Relaxed crystal structures

ThCo5 (P6/mmm), relaxed in r2SCAN:
{"group": "P6/mmm", "cell": {"a": 4.952, "c": 3.992}, "sites": [["Th", "1a", 0, 0, 0], ["Co", "2c", "1/3", "2/3", 0], ["Co", "3g", 0.5, 0, 0.5]]}

LaCo2Ni3 (Cmmm), relaxed in r2SCAN:
{"group": "Cmmm", "cell": {"a": 4.924, "b": 8.92, "c": 3.939}, "sites": [["La", "2a", 0, 0, 0], ["Co", "4i", 0, 0.3166, 0], ["Ni", "2c", 0.5, 0, 0.5], ["Ni", "4f", 0.25, 0.25, 0.5]]}

LaNi2Pt3 (P6/mmm), relaxed in r2SCAN:
{"group": "P6/mmm", "cell": {"a": 5.365, "c": 4.05}, "sites": [["La", "1a", 0, 0, 0], ["Ni", "2c", "1/3", "2/3", 0], ["Pt", "3g", 0.5, 0, 0.5]]}

CaNi2Pt3 (P6/mmm), relaxed in r2SCAN:
{"group": "P6/mmm", "cell": {"a": 5.318, "c": 4.015}, "sites": [["Ca", "1a", 0, 0, 0], ["Ni", "2c", "1/3", "2/3", 0], ["Pt", "3g", 0.5, 0, 0.5]]}

LaCo2Pt3 (Pmma), relaxed in r2SCAN:
{"group": "Pmma", "cell": {"a": 9.367, "b": 4.118, "c": 5.435}, "sites": [["La", "2e", 0.25, 0, 0.2235], ["Co", "4i", 0.0925, 0, 0.7171], ["Pt", "2b", 0, 0.5, 0], ["Pt", "2d", 0, 0.5, 0.5], ["Pt", "2f", 0.25, 0.5, 0.7532]]}

ThCo3Ni2 (P6/mmm), relaxed in r2SCAN:
{"group": "P6/mmm", "cell": {"a": 4.865, "c": 4.104}, "sites": [["Th", "1a", 0, 0, 0], ["Ni", "2c", "1/3", "2/3", 0], ["Co", "3g", 0.5, 0, 0.5]]}

ThCo2Ni3 (P6/mmm), relaxed in r2SCAN:
{"group": "P6/mmm", "cell": {"a": 4.88, "c": 3.999}, "sites": [["Th", "1a", 0, 0, 0], ["Co", "2c", "1/3", "2/3", 0], ["Ni", "3g", 0.5, 0, 0.5]]}

LaCo3Cu2 (P6/mmm), relaxed in r2SCAN:
{"group": "P6/mmm", "cell": {"a": 5.004, "c": 4.129}, "sites": [["La", "1a", 0, 0, 0], ["Cu", "2c", "1/3", "2/3", 0], ["Co", "3g", 0.5, 0, 0.5]]}

SrNi5 (Cmcm), relaxed in r2SCAN:
{"group": "Cmcm", "cell": {"a": 9.735, "b": 7.821, "c": 4.76}, "sites": [["Sr", "4c", 0, 0.6766, 0.25], ["Ni", "4c", 0, 0.0784, 0.25], ["Ni", "8e", 0.202, 0, 0], ["Ni", "8g", 0.2072, 0.2627, 0.25]]}

SrNi5 (P-3), relaxed in r2SCAN:
{"group": "P-3", "cell": {"a": 4.229, "c": 20.575}, "sites": [["Sr", "1b", 0, 0, 0.5], ["Sr", "2d", "1/3", "2/3", 0.3215], ["Ni", "1a", 0, 0, 0], ["Ni", "2d", "1/3", "2/3", 0], ["Ni", "6g", 0.3335, -0.0016, 0.0982], ["Ni", "6g", 0.6699, 0.0033, 0.1958]]}
